Relaxed structures from a DFT study of an N dangling bond (backed by two Si) near the interface of Si2N2O on Si(001)

They can include metastable forms and reference structures, such as a clean host or a free molecule. Learned potentials proposed many of the starting structures, and made any amorphous part.

A reaction's end (H10N50O25Si161), relaxed in r2SCAN:
246
Lattice="11.5491 0 0 0 11.5491 0 -0.0578 0.2343 28.0609" pbc="T T T"
O 7.378 7.514 0.14
N 11.328 0.246 0.17
N 3.501 3.342 0.368
Si 9.498 3.917 0.718
Si 6.543 11.498 0.678
Si 1.383 0.346 0.895
Si 5.098 3.702 0.944
Si 5.894 7.643 0.875
Si 1.36 7.779 0.925
Si 9.703 0.11 0.983
Si 10.478 7.816 1.006
Si 2.072 4.033 1.141
Si 1.899 9.821 2.045
Si 5.816 1.813 2.119
Si 9.626 5.873 2.083
Si 5.961 9.657 2.103
Si 5.59 5.718 2.194
Si 9.527 2.07 2.252
Si 9.757 9.687 2.255
Si 1.672 2.096 2.415
Si 1.924 5.987 2.372
Si 3.898 9.766 3.383
Si 3.806 1.921 3.491
Si 7.649 5.817 3.451
Si 7.629 1.994 3.597
Si 11.476 5.779 3.603
Si 7.787 9.624 3.573
Si 0.093 9.757 3.62
Si 11.361 2.047 3.745
Si 3.829 5.935 3.695
Si 3.829 0.05 4.891
Si 3.837 3.886 4.872
Si 7.676 3.941 4.902
Si 7.687 7.708 4.914
Si 11.536 7.771 4.919
Si 3.869 7.903 4.918
Si 7.702 11.585 4.915
Si 11.514 0.082 5.017
Si 11.479 3.95 5.053
Si 1.928 0.075 6.3
Si 5.76 0.064 6.258
Si 1.932 3.896 6.273
Si 5.747 3.939 6.252
Si 9.546 3.937 6.342
Si 1.927 7.789 6.274
Si 5.773 7.805 6.301
Si 9.608 7.752 6.3
Si 9.581 11.598 6.339
Si 5.766 2.011 7.612
Si 1.944 5.829 7.612
Si 5.74 5.843 7.638
Si 1.927 1.999 7.655
Si 9.586 1.996 7.67
Si 9.592 5.842 7.692
Si 1.903 9.701 7.658
Si 5.767 9.726 7.665
Si 9.581 9.677 7.687
Si -0.013 1.999 8.999
Si 3.853 2.022 8.996
Si 7.661 2.006 9.017
Si 0.017 5.8 8.983
Si 3.828 5.817 9.014
Si 7.655 5.833 9.028
Si -0.014 9.691 9.022
Si 3.835 9.715 9.021
Si 7.662 9.721 9.056
Si 0.013 7.721 10.321
Si 3.833 7.753 10.331
Si -0.01 0.092 10.367
Si 3.844 0.124 10.369
Si 7.666 0.117 10.41
Si 0.003 3.898 10.399
Si 3.825 3.903 10.418
Si 7.668 3.901 10.414
Si 7.65 7.763 10.358
Si 9.621 7.726 11.631
Si 9.621 0.102 11.729
Si 1.921 0.159 11.726
Si 5.727 7.721 11.709
Si 1.926 7.755 11.692
Si 5.735 0.123 11.776
Si 1.902 3.894 11.816
Si 5.742 3.878 11.793
Si 9.62 3.89 11.763
Si 9.633 9.649 12.945
Si 1.917 9.734 12.955
Si 5.704 9.67 12.988
Si 5.756 5.811 13.116
Si 1.933 5.869 13.113
Si 9.585 5.858 13.053
Si 9.665 1.978 13.179
Si 1.899 1.993 13.264
Si 5.73 2.007 13.258
Si 7.678 9.534 14.206
Si 3.784 9.689 14.342
Si 0.009 9.813 14.275
Si 11.503 5.987 14.383
Si 7.743 1.934 14.53
Si 3.86 5.796 14.51
Si 7.691 5.774 14.464
Si -0.024 2.034 14.691
Si 3.8 1.981 14.712
Si 7.669 11.359 15.592
Si 7.608 7.739 15.735
Si 3.789 7.794 15.726
Si -0.013 7.987 15.667
Si 0.011 4.187 15.842
Si 7.838 3.891 15.897
Si 3.808 11.434 15.909
Si 11.448 11.481 15.932
Si 3.817 4.001 16.088
Si 9.566 8.202 16.914
Si 5.857 10.677 16.892
Si 1.864 7.857 17.081
Si 5.662 8.162 17.072
Si 5.914 3.68 17.215
Si 1.834 11.094 17.248
Si 9.38 11.099 17.157
Si 9.752 4.412 17.321
Si 1.805 4.639 17.323
O 9.315 0.988 17.991
N 1.696 6.296 18.031
N 1.916 9.437 17.975
N 9.111 9.576 18.051
N 6.122 2.184 18.217
H 10.104 3.33 18.264
O 5.341 7.258 18.448
O 1.49 3.497 18.481
Si 9.777 6.569 18.478
N 1.931 0.646 18.594
N 6.334 4.688 18.63
Si 6.169 0.493 18.708
N 8.269 7.144 19.115
Si 1.736 2.194 19.404
Si 5.531 5.97 19.444
Si 8.877 1.436 19.472
Si 6.675 3.237 19.473
Si 8.309 8.846 19.482
N 4.869 11.214 19.595
Si 3.323 0.335 19.697
Si 1.128 6.546 19.687
N 11.03 7.034 19.656
Si 1.665 9.449 19.679
N 7.511 0.476 19.864
N 3.381 2.042 19.933
N 8.28 3.004 19.932
O 6.825 9.385 19.931
N 4.139 5.115 20.003
H 7.942 6.675 19.956
O 0.087 9.649 20.021
N 2.116 7.905 20.337
O 10.149 1.143 20.435
Si 4.137 3.388 20.642
N 2.526 10.626 20.601
Si 10.856 8.4 20.722
Si 5.522 10.021 20.743
O 5.722 3.03 20.782
N 1.363 5.297 20.778
N 0.838 2.465 20.932
O 6.26 6.477 20.877
N 9.24 8.802 20.945
Si 3.024 5.45 21.245
N 4.73 8.611 21.432
Si 7.496 0.36 21.585
Si 10.878 2.041 21.577
Si 8.492 3.277 21.637
O 10.102 3.485 21.747
Si 1.358 3.885 21.781
Si 3.083 8.125 21.803
N 3.078 3.851 21.866
H 7.833 4.513 22.03
N 6.036 11.146 21.984
Si 5.907 7.494 22.138
O -0.014 8.198 22.188
Si 2.419 10.767 22.276
N 8.721 11.005 22.332
N 8.055 1.806 22.472
H 6.151 4.385 22.53
N 3.075 6.571 22.509
Si 8.695 9.321 22.479
O 3.614 11.704 22.734
N 7.18 8.513 22.752
O 1.079 11.427 22.841
H 5.551 4.258 22.927
N 2.581 9.245 22.986
Si 5.133 0.29 23.235
N 10.766 1.428 23.212
Si 9.144 0.74 23.405
N 5.179 1.994 23.41
H 6.071 2.467 23.444
N 0.817 4.27 23.434
N 5.36 6.555 23.562
H 6.813 8.84 23.647
Si 11.096 8.081 23.746
Si 0.825 1.09 23.892
O 7.921 6.088 23.888
N 10.521 6.504 23.927
N 9.741 9.146 23.912
N 2.213 2.131 23.957
Si 3.773 6.011 24.012
Si 3.886 2.604 24.305
N 3.518 4.326 24.428
Si 11.312 5.107 24.416
Si 2.191 9.36 24.644
Si 1.907 3.689 24.66
Si 6.511 6.034 24.664
Si 9.201 5.955 24.826
N 5.41 11.333 24.835
N 0.869 8.226 24.854
H 1.786 10.701 24.942
N 8.523 11.584 24.899
N 9.862 4.36 25.006
H 5.233 10.39 25.158
O 6.525 4.524 25.265
Si 9.219 10.056 25.279
N 3.182 6.784 25.435
O 0.579 0.737 25.458
O 3.449 9.297 25.743
O 6.453 7.148 25.849
N 0.644 5.55 25.878
Si 1.489 6.996 25.893
N 4.13 2.081 25.975
Si 5.419 0.976 26.07
N 6.861 1.971 26.135
O 8.109 9.212 26.131
N 9.794 1.752 26.318
N 1.647 3.266 26.33
O 8.937 6.699 26.251
O 10.429 10.511 26.275
Si 8.256 0.996 26.365
Si 9.758 3.446 26.441
Si 10.984 0.498 26.544
Si 6.869 3.639 26.606
Si 7.737 7.732 26.645
Si 3.538 7.951 26.668
Si 2.945 2.448 27.148
Si 0.794 4.433 27.254
N 8.369 3.894 27.364
N 1.973 7.688 27.407
O 5.449 11.671 27.467
O 5.785 4.231 27.607
N 10.788 3.985 27.693
O 4.707 8.028 27.749
H 10.028 8.198 27.652
O 2.403 1.029 27.789
N 8.142 0.303 28.003

A reaction's end (H10N50O25Si161), relaxed in r2SCAN:
246
Lattice="11.5491 0 0 0 11.5491 0 -0.0578 0.2343 28.0609" pbc="T T T"
O 7.373 7.513 0.137
N 11.324 0.246 0.168
N 3.497 3.342 0.366
Si 9.494 3.917 0.716
Si 6.539 11.498 0.676
Si 1.379 0.346 0.893
Si 5.094 3.702 0.943
Si 5.89 7.642 0.872
Si 1.356 7.779 0.922
Si 9.699 0.11 0.981
Si 10.474 7.816 1.003
Si 2.068 4.033 1.139
Si 1.895 9.821 2.042
Si 5.811 1.813 2.118
Si 9.622 5.873 2.081
Si 5.957 9.656 2.101
Si 5.585 5.718 2.192
Si 9.523 2.07 2.25
Si 9.752 9.687 2.253
Si 1.668 2.096 2.413
Si 1.92 5.987 2.37
Si 7.644 5.817 3.449
Si 3.894 9.766 3.38
Si 3.802 1.921 3.489
Si 7.625 1.994 3.595
Si 11.472 5.779 3.601
Si 7.782 9.625 3.57
Si 0.089 9.756 3.618
Si 11.357 2.047 3.743
Si 3.825 5.935 3.693
Si 3.825 0.05 4.889
Si 3.833 3.885 4.87
Si 7.672 3.941 4.899
Si 7.683 7.708 4.912
Si 11.532 7.771 4.917
Si 3.865 7.903 4.916
Si 7.698 11.585 4.913
Si 11.51 0.081 5.014
Si 11.475 3.95 5.05
Si 5.743 3.939 6.25
Si 1.924 0.074 6.297
Si 5.756 0.064 6.256
Si 1.928 3.896 6.271
Si 9.542 3.937 6.339
Si 1.923 7.789 6.272
Si 5.769 7.805 6.298
Si 9.604 7.752 6.298
Si 9.577 11.598 6.337
Si 5.762 2.011 7.61
Si 1.94 5.829 7.61
Si 5.736 5.843 7.635
Si 1.923 1.999 7.652
Si 9.582 1.996 7.668
Si 9.588 5.842 7.69
Si 1.899 9.7 7.656
Si 5.763 9.726 7.662
Si 9.577 9.677 7.685
Si -0.018 1.999 8.997
Si 3.849 2.022 8.994
Si 7.657 2.006 9.015
Si 0.013 5.8 8.98
Si 3.824 5.817 9.012
Si 7.651 5.833 9.026
Si -0.018 9.691 9.02
Si 3.831 9.715 9.019
Si 7.659 9.721 9.054
Si 0.009 7.721 10.318
Si 3.829 7.753 10.328
Si -0.014 0.092 10.364
Si 3.84 0.124 10.366
Si 7.662 0.117 10.408
Si -0.001 3.898 10.397
Si 3.821 3.903 10.415
Si 7.664 3.901 10.412
Si 7.646 7.763 10.356
Si 9.617 7.726 11.629
Si 9.617 0.103 11.727
Si 1.917 0.159 11.724
Si 5.723 7.721 11.706
Si 1.922 7.755 11.689
Si 5.731 0.123 11.774
Si 1.898 3.895 11.814
Si 5.738 3.878 11.791
Si 9.616 3.89 11.76
Si 9.629 9.649 12.943
Si 1.913 9.735 12.952
Si 5.7 9.67 12.986
Si 5.752 5.811 13.114
Si 1.929 5.869 13.11
Si 9.581 5.858 13.051
Si 9.661 1.978 13.176
Si 1.895 1.993 13.262
Si 5.726 2.007 13.255
Si 7.673 9.534 14.203
Si 3.78 9.689 14.34
Si 0.005 9.813 14.273
Si 11.499 5.987 14.381
Si 7.739 1.934 14.528
Si 3.856 5.796 14.507
Si 7.687 5.774 14.461
Si -0.028 2.034 14.688
Si 3.796 1.982 14.709
Si 7.665 11.359 15.589
Si 7.604 7.74 15.732
Si 3.785 7.794 15.723
Si -0.017 7.987 15.665
Si 0.007 4.188 15.84
Si 7.834 3.891 15.895
Si 3.804 11.435 15.907
Si 11.445 11.481 15.929
Si 3.813 4.002 16.086
Si 9.562 8.203 16.911
Si 5.853 10.677 16.89
Si 1.86 7.857 17.078
Si 5.658 8.163 17.069
Si 5.91 3.68 17.213
Si 1.83 11.095 17.246
Si 9.376 11.1 17.155
Si 9.748 4.412 17.319
Si 1.801 4.639 17.321
O 9.311 0.988 17.988
N 1.692 6.297 18.028
N 1.912 9.437 17.973
N 9.107 9.576 18.048
N 6.118 2.185 18.215
H 10.1 3.331 18.262
O 5.337 7.258 18.445
O 1.487 3.497 18.479
Si 9.773 6.569 18.475
N 1.928 0.647 18.592
N 6.33 4.688 18.628
Si 6.165 0.493 18.706
N 8.266 7.144 19.113
Si 1.732 2.195 19.401
Si 5.527 5.971 19.442
Si 8.873 1.437 19.469
Si 6.671 3.238 19.471
Si 8.305 8.847 19.48
N 4.865 11.215 19.592
Si 3.32 0.335 19.695
Si 1.124 6.546 19.684
N 11.026 7.034 19.654
Si 1.662 9.449 19.677
N 7.507 0.477 19.862
N 3.378 2.043 19.931
N 8.277 3.004 19.929
O 6.821 9.385 19.929
N 4.135 5.116 20
H 7.938 6.675 19.953
O 0.083 9.649 20.019
N 2.112 7.905 20.334
O 10.145 1.144 20.432
Si 4.134 3.388 20.64
N 2.523 10.626 20.599
Si 10.852 8.4 20.72
Si 5.518 10.021 20.741
O 5.719 3.032 20.781
N 1.36 5.297 20.776
N 0.835 2.465 20.93
O 6.256 6.478 20.874
N 9.236 8.803 20.942
Si 3.02 5.451 21.243
N 4.725 8.612 21.43
Si 7.492 0.361 21.583
Si 10.875 2.041 21.574
Si 8.49 3.278 21.633
O 10.1 3.485 21.744
Si 1.354 3.885 21.779
Si 3.079 8.125 21.8
N 3.075 3.852 21.864
H 7.832 4.514 22.026
N 6.032 11.146 21.982
Si 5.902 7.494 22.135
O -0.019 8.198 22.186
Si 2.415 10.767 22.275
N 8.716 11.006 22.33
N 8.051 1.807 22.469
H 6.165 4.366 22.543
N 3.071 6.571 22.506
Si 8.69 9.322 22.477
N 7.176 8.513 22.75
O 3.61 11.702 22.734
O 1.075 11.428 22.838
H 5.549 4.271 22.924
N 2.576 9.245 22.983
Si 5.129 0.29 23.233
N 10.762 1.428 23.209
Si 9.14 0.741 23.402
N 5.174 1.994 23.407
H 6.065 2.469 23.438
N 0.813 4.271 23.431
N 5.355 6.554 23.559
H 6.809 8.839 23.645
Si 11.091 8.081 23.744
Si 0.821 1.09 23.89
O 7.917 6.087 23.885
N 10.516 6.504 23.924
N 9.736 9.146 23.909
N 2.208 2.132 23.954
Si 3.768 6.011 24.01
Si 3.882 2.604 24.302
N 3.514 4.327 24.426
Si 11.308 5.108 24.413
Si 2.186 9.36 24.641
Si 1.902 3.69 24.658
Si 6.507 6.034 24.661
Si 9.197 5.954 24.822
N 5.407 11.333 24.833
N 0.864 8.226 24.851
H 1.78 10.701 24.939
N 8.519 11.585 24.897
N 9.858 4.36 25.004
H 5.229 10.391 25.157
O 6.521 4.526 25.265
Si 9.215 10.057 25.276
N 3.178 6.785 25.433
O 0.575 0.738 25.456
O 3.444 9.298 25.741
O 6.448 7.151 25.844
N 0.64 5.55 25.876
Si 1.485 6.997 25.89
N 4.125 2.081 25.972
Si 5.415 0.977 26.068
N 6.857 1.972 26.133
O 8.105 9.213 26.129
O 8.931 6.7 26.248
N 9.79 1.753 26.316
N 1.643 3.266 26.328
O 10.425 10.512 26.272
Si 8.252 0.997 26.363
Si 9.754 3.447 26.439
Si 10.98 0.499 26.541
Si 6.865 3.64 26.605
Si 7.732 7.733 26.642
Si 3.533 7.952 26.665
Si 2.941 2.448 27.146
Si 0.79 4.433 27.252
N 8.365 3.895 27.363
N 1.969 7.688 27.404
O 5.444 11.672 27.465
O 5.782 4.231 27.607
H 10.024 8.197 27.649
N 10.784 3.986 27.691
O 4.702 8.028 27.746
O 2.399 1.029 27.786
N 8.138 0.303 28

A reaction's end (H10N50O25Si161), relaxed in r2SCAN:
246
Lattice="11.5491 0 0 0 11.5491 0 -0.0578 0.2343 28.0609" pbc="T T T"
O 7.362 7.489 0.109
N 11.325 0.236 0.171
N 3.504 3.327 0.367
Si 9.494 3.93 0.739
Si 6.535 11.48 0.669
Si 1.379 0.338 0.896
Si 5.901 7.63 0.878
Si 1.379 7.779 0.916
Si 9.698 0.104 0.985
Si 5.089 3.688 0.977
Si 10.488 7.818 0.998
Si 2.082 4.026 1.149
Si 1.901 9.817 2.049
Si 5.805 1.791 2.127
Si 9.622 5.886 2.091
Si 5.966 9.645 2.106
Si 5.58 5.715 2.209
Si 9.519 2.067 2.253
Si 9.76 9.682 2.257
Si 1.668 2.089 2.417
Si 1.927 5.987 2.371
Si 3.9 9.761 3.385
Si 3.798 1.911 3.498
Si 7.644 5.818 3.458
Si 7.622 1.985 3.599
Si 11.476 5.781 3.603
Si 7.79 9.62 3.576
Si 0.094 9.753 3.623
Si 11.354 2.043 3.744
Si 3.822 5.936 3.708
Si 3.825 0.042 4.897
Si 3.831 3.881 4.874
Si 7.67 3.936 4.9
Si 7.682 7.707 4.921
Si 11.534 7.769 4.922
Si 3.864 7.903 4.927
Si 7.699 11.579 4.919
Si 11.51 0.078 5.018
Si 11.475 3.949 5.05
Si 1.922 0.069 6.303
Si 5.757 0.059 6.262
Si 1.926 3.892 6.273
Si 5.742 3.935 6.252
Si 9.541 3.933 6.339
Si 9.604 7.748 6.302
Si 1.922 7.787 6.28
Si 5.768 7.803 6.306
Si 9.578 11.593 6.341
Si 5.761 2.008 7.612
Si 1.938 5.824 7.613
Si 5.734 5.839 7.639
Si 1.921 1.995 7.655
Si 9.58 1.993 7.669
Si 9.585 5.837 7.691
Si 1.895 9.697 7.664
Si 5.762 9.723 7.67
Si 9.576 9.673 7.689
Si 3.847 2.018 8.995
Si 7.656 2.002 9.017
Si 11.528 1.996 8.998
Si 0.009 5.794 8.982
Si 3.821 5.812 9.014
Si 7.649 5.829 9.029
Si 3.828 9.711 9.024
Si 11.527 9.685 9.025
Si 7.657 9.717 9.059
Si 0.003 7.714 10.321
Si 3.825 7.747 10.331
Si -0.019 0.088 10.365
Si 3.837 0.122 10.368
Si 7.66 0.114 10.411
Si -0.006 3.893 10.398
Si 3.817 3.899 10.418
Si 7.661 3.897 10.415
Si 7.643 7.758 10.36
Si 9.613 7.718 11.635
Si 9.614 0.099 11.729
Si 1.911 0.156 11.722
Si 1.916 7.749 11.69
Si 5.719 7.715 11.709
Si 5.727 0.12 11.775
Si 1.893 3.89 11.813
Si 5.734 3.874 11.793
Si 9.612 3.885 11.764
Si 9.626 9.645 12.944
Si 1.905 9.731 12.947
Si 5.694 9.666 12.985
Si 5.747 5.806 13.117
Si 1.92 5.864 13.111
Si 9.575 5.851 13.058
Si 9.657 1.973 13.178
Si 1.887 1.988 13.259
Si 5.721 2.002 13.256
Si 7.668 9.525 14.199
Si 3.768 9.686 14.334
Si 0.002 9.812 14.274
Si 11.494 5.982 14.388
Si 7.735 1.926 14.527
Si 3.847 5.792 14.505
Si 7.679 5.763 14.47
Si 3.785 1.976 14.703
Si 11.516 2.03 14.691
Si 7.658 11.35 15.584
Si 7.602 7.734 15.732
Si 3.774 7.793 15.716
Si -0.019 7.987 15.666
Si 0.001 4.182 15.847
Si 7.823 3.875 15.904
Si 3.789 11.432 15.901
Si 11.438 11.479 15.933
Si 3.797 3.994 16.078
Si 9.561 8.204 16.909
Si 5.838 10.672 16.872
Si 1.855 7.859 17.082
Si 5.649 8.161 17.055
Si 5.885 3.659 17.206
Si 9.366 11.098 17.153
Si 9.742 4.405 17.325
Si 1.796 4.638 17.327
Si 1.822 11.097 17.255
O 9.298 1 17.966
N 1.689 6.297 18.031
N 1.907 9.439 17.98
N 9.103 9.574 18.051
N 6.067 2.175 18.237
H 10.099 3.334 18.279
O 5.317 7.258 18.429
O 1.49 3.502 18.493
Si 9.775 6.567 18.468
N 1.925 0.655 18.599
N 6.291 4.679 18.608
Si 6.148 0.474 18.692
N 8.261 7.135 19.089
Si 8.851 1.441 19.449
Si 1.722 2.2 19.419
Si 5.497 5.964 19.417
Si 6.628 3.243 19.476
Si 8.3 8.83 19.477
N 4.853 11.197 19.584
Si 3.315 0.336 19.701
Si 1.119 6.549 19.687
N 11.024 7.038 19.651
Si 1.656 9.449 19.685
N 7.507 0.439 19.82
N 8.234 2.998 19.915
H 7.915 6.655 19.916
O 6.815 9.363 19.934
N 3.367 2.043 19.962
N 4.103 5.128 19.998
O 0.076 9.651 20.023
N 2.106 7.906 20.345
O 10.133 1.164 20.406
N 2.522 10.625 20.604
Si 4.112 3.403 20.658
Si 10.85 8.398 20.725
Si 5.501 9.993 20.733
O 5.706 3.1 20.824
N 1.34 5.309 20.791
O 6.269 6.455 20.826
N 0.804 2.488 20.939
N 9.227 8.765 20.944
Si 3 5.465 21.251
N 4.73 8.571 21.428
Si 7.498 0.288 21.534
Si 10.835 2.062 21.568
Si 8.414 3.24 21.628
O 10.021 3.486 21.763
Si 1.339 3.898 21.794
Si 3.078 8.123 21.812
N 3.058 3.868 21.878
N 6.022 11.12 21.965
H 7.662 4.402 22.081
Si 5.91 7.431 22.106
O -0.018 8.219 22.196
Si 2.424 10.778 22.278
N 8.707 10.946 22.321
N 8.034 1.719 22.38
N 3.056 6.575 22.526
Si 8.684 9.268 22.486
O 3.616 11.727 22.723
N 7.181 8.434 22.759
O 1.071 11.42 22.836
N 2.602 9.26 22.988
Si 5.144 0.326 23.203
N 10.735 1.417 23.191
H 6.005 2.586 23.294
Si 9.118 0.707 23.369
N 5.162 2.039 23.373
N 0.804 4.274 23.444
N 5.388 6.377 23.47
H 6.817 8.733 23.665
Si 11.11 8.106 23.76
Si 0.797 1.084 23.878
O 7.954 5.987 23.91
N 9.729 9.137 23.929
N 2.187 2.124 23.956
Si 3.779 5.972 24.001
N 10.543 6.53 23.95
Si 3.868 2.606 24.296
H 7.844 2.92 24.265
H 8.467 3.318 24.265
N 3.487 4.313 24.446
Si 11.353 5.147 24.444
Si 6.52 5.976 24.639
Si 2.22 9.383 24.647
Si 1.883 3.672 24.673
N 5.421 11.372 24.806
Si 9.234 5.969 24.855
N 0.894 8.251 24.859
H 1.829 10.73 24.94
N 8.513 11.603 24.891
N 9.942 4.41 25.082
H 5.266 10.418 25.106
O 6.444 4.513 25.314
Si 9.193 10.067 25.278
O 0.548 0.721 25.441
N 3.227 6.804 25.414
O 3.48 9.316 25.741
O 6.446 7.167 25.758
N 0.699 5.567 25.896
Si 1.532 7.017 25.889
N 4.113 2.069 25.966
Si 5.407 0.974 26.079
O 8.062 9.237 26.118
N 6.838 1.968 26.197
N 9.789 1.762 26.34
N 1.621 3.248 26.343
O 8.927 6.738 26.251
O 10.396 10.514 26.285
Si 8.25 1.005 26.373
Si 10.97 0.495 26.546
Si 9.782 3.455 26.478
Si 6.86 3.64 26.645
Si 7.701 7.747 26.61
Si 3.574 7.964 26.655
Si 2.934 2.436 27.147
Si 0.805 4.441 27.271
N 8.378 3.912 27.369
N 2.013 7.702 27.402
O 5.436 11.638 27.459
H 10.03 8.205 27.648
N 10.801 3.998 27.733
O 5.811 4.248 27.67
O 4.735 8.034 27.739
O 2.4 1.015 27.788
N 8.138 0.29 28.003

A reaction's end (H10N50O25Si161), relaxed in HSE06:
246
Lattice="11.5491 0 0 0 11.5491 0 -0.0578 0.2343 28.0609" pbc="T T T"
O 7.361 7.52 0.126
N 11.328 0.242 0.165
N 3.505 3.332 0.377
Si 9.51 3.917 0.727
Si 6.55 11.512 0.679
Si 1.38 0.343 0.894
Si 5.883 7.645 0.867
Si 1.355 7.771 0.923
Si 9.706 0.114 0.977
Si 5.096 3.694 0.963
Si 10.473 7.813 1.023
Si 2.078 4.026 1.143
Si 1.891 9.816 2.045
Si 5.818 1.811 2.139
Si 9.626 5.87 2.097
Si 5.959 9.662 2.097
Si 5.585 5.722 2.197
Si 9.533 2.068 2.256
Si 9.755 9.693 2.258
Si 1.674 2.091 2.416
Si 1.923 5.983 2.373
Si 3.895 9.768 3.379
Si 3.805 1.917 3.497
Si 7.644 5.818 3.456
Si 7.636 1.996 3.606
Si 11.477 5.778 3.608
Si 7.782 9.626 3.571
Si 0.09 9.756 3.622
Si 11.364 2.046 3.75
Si 3.826 5.937 3.699
Si 3.826 0.048 4.894
Si 3.836 3.885 4.872
Si 7.676 3.944 4.907
Si 7.684 7.711 4.915
Si 11.534 7.771 4.92
Si 3.865 7.907 4.918
Si 7.701 11.585 4.917
Si 11.514 0.08 5.02
Si 11.48 3.95 5.057
Si 1.926 0.074 6.303
Si 5.759 0.064 6.259
Si 1.933 3.896 6.275
Si 5.745 3.939 6.253
Si 9.546 3.939 6.345
Si 1.924 7.791 6.274
Si 5.77 7.807 6.3
Si 9.605 7.753 6.3
Si 9.58 11.597 6.34
Si 5.763 2.011 7.612
Si 1.942 5.83 7.612
Si 5.737 5.845 7.637
Si 1.926 1.999 7.656
Si 9.583 1.997 7.671
Si 9.59 5.844 7.693
Si 1.9 9.701 7.66
Si 5.765 9.727 7.665
Si 9.579 9.677 7.688
Si -0.016 2.001 8.999
Si 3.85 2.023 8.997
Si 7.659 2.006 9.017
Si 0.015 5.801 8.982
Si 3.826 5.818 9.014
Si 7.651 5.834 9.028
Si -0.017 9.691 9.023
Si 3.832 9.716 9.02
Si 7.66 9.722 9.055
Si 0.01 7.722 10.32
Si 3.83 7.755 10.329
Si -0.013 0.093 10.366
Si 3.841 0.126 10.368
Si 7.663 0.118 10.41
Si -0.001 3.899 10.398
Si 3.821 3.905 10.417
Si 7.665 3.902 10.413
Si 7.647 7.764 10.357
Si 9.618 7.726 11.63
Si 9.618 0.104 11.728
Si 1.917 0.161 11.724
Si 5.723 7.725 11.706
Si 1.923 7.756 11.69
Si 5.731 0.126 11.775
Si 1.899 3.895 11.815
Si 5.737 3.88 11.791
Si 9.616 3.891 11.762
Si 9.631 9.65 12.943
Si 1.914 9.735 12.952
Si 5.7 9.673 12.986
Si 5.75 5.816 13.11
Si 1.928 5.87 13.111
Si 9.581 5.86 13.052
Si 9.661 1.979 13.177
Si 1.894 1.992 13.261
Si 5.724 2.008 13.255
Si 7.674 9.538 14.2
Si 3.779 9.689 14.34
Si 0.007 9.815 14.274
Si 11.499 5.99 14.382
Si 7.738 1.938 14.525
Si 3.856 5.798 14.505
Si 7.683 5.78 14.457
Si -0.029 2.033 14.689
Si 3.795 1.98 14.708
Si 7.663 11.361 15.587
Si 7.603 7.747 15.727
Si 3.782 7.796 15.724
Si -0.018 7.991 15.667
Si 0.005 4.188 15.84
Si 7.826 3.898 15.889
Si 3.803 11.431 15.907
Si 11.446 11.48 15.933
Si 3.812 4.001 16.079
Si 9.557 8.212 16.91
Si 5.853 10.674 16.89
Si 1.857 7.856 17.083
Si 5.66 8.161 17.063
Si 5.907 3.673 17.215
Si 9.373 11.101 17.152
Si 9.738 4.425 17.305
Si 1.801 4.637 17.32
Si 1.834 11.09 17.254
O 9.309 0.982 17.994
N 1.691 6.294 18.027
N 1.912 9.434 17.978
N 9.107 9.581 18.043
N 6.115 2.182 18.217
H 10.067 3.342 18.252
O 5.345 7.246 18.431
O 1.497 3.486 18.47
Si 9.774 6.579 18.469
N 1.939 0.641 18.6
N 6.325 4.679 18.626
Si 6.165 0.491 18.709
N 8.27 7.154 19.107
Si 1.74 2.194 19.405
Si 5.525 5.965 19.435
Si 8.87 1.434 19.472
Si 6.668 3.232 19.473
Si 8.31 8.854 19.475
N 11.028 7.033 19.647
N 4.869 11.214 19.594
Si 3.324 0.331 19.7
Si 1.125 6.545 19.682
Si 1.669 9.445 19.682
N 7.502 0.48 19.865
N 3.38 2.039 19.94
N 8.276 3.001 19.926
H 7.928 6.684 19.939
O 6.827 9.394 19.927
N 4.135 5.111 19.997
O 0.094 9.643 20.029
N 2.116 7.899 20.334
O 10.142 1.146 20.432
Si 4.134 3.391 20.639
N 2.537 10.617 20.607
Si 10.855 8.395 20.718
Si 5.526 10.025 20.744
O 5.718 3.039 20.784
N 1.364 5.295 20.774
N 0.836 2.468 20.926
O 6.252 6.478 20.863
N 9.242 8.81 20.935
Si 3.021 5.453 21.238
N 4.731 8.615 21.43
Si 7.494 0.36 21.584
Si 10.876 2.041 21.571
Si 8.493 3.269 21.628
O 10.099 3.481 21.74
Si 1.358 3.884 21.782
Si 3.085 8.127 21.795
N 3.077 3.856 21.864
H 7.833 4.502 22.028
N 6.033 11.15 21.987
Si 5.903 7.489 22.126
O -0.031 8.178 22.186
Si 2.422 10.761 22.282
N 8.713 11.003 22.333
N 8.058 1.801 22.465
N 3.087 6.573 22.498
Si 8.692 9.319 22.471
H 6.193 4.325 22.571
N 7.179 8.505 22.739
O 1.088 11.439 22.834
O 3.617 11.684 22.762
H 5.578 4.275 22.966
N 2.569 9.235 22.982
Si 5.136 0.288 23.246
N 10.766 1.424 23.202
Si 9.147 0.739 23.397
N 5.172 1.99 23.419
H 6.054 2.477 23.418
N 0.811 4.269 23.431
N 5.362 6.544 23.551
H 6.813 8.83 23.632
Si 11.086 8.075 23.744
Si 0.825 1.096 23.886
O 7.923 6.077 23.89
N 10.515 6.502 23.944
N 9.736 9.147 23.905
N 2.205 2.144 23.956
Si 3.773 6.011 24.003
Si 3.876 2.606 24.305
N 3.512 4.331 24.426
Si 11.309 5.103 24.417
Si 2.176 9.347 24.639
Si 1.902 3.702 24.666
Si 6.514 6.046 24.664
Si 9.196 5.95 24.836
N 0.859 8.213 24.849
N 5.423 11.339 24.846
H 1.75 10.685 24.926
N 8.534 11.595 24.898
N 9.864 4.362 25.019
H 5.218 10.407 25.178
O 6.527 4.555 25.303
Si 9.223 10.064 25.272
O 0.576 0.737 25.449
N 3.18 6.796 25.421
O 3.426 9.303 25.746
O 6.454 7.187 25.82
N 0.669 5.527 25.865
Si 1.49 6.988 25.883
N 4.129 2.087 25.973
Si 5.429 0.995 26.067
N 6.872 1.985 26.133
O 8.124 9.221 26.132
N 9.801 1.757 26.323
N 1.653 3.259 26.334
O 8.92 6.7 26.254
O 10.432 10.516 26.266
Si 8.264 1.005 26.366
Si 10.985 0.499 26.538
Si 9.765 3.449 26.452
Si 6.88 3.647 26.622
Si 7.732 7.746 26.636
Si 3.525 7.955 26.663
Si 2.948 2.444 27.153
Si 0.804 4.424 27.254
N 8.382 3.893 27.379
N 1.964 7.676 27.401
O 5.457 11.702 27.47
O 5.803 4.212 27.639
N 10.796 3.991 27.699
O 4.691 8.022 27.745
H 10.017 8.183 27.67
O 2.402 1.028 27.794
N 8.146 0.314 28.003
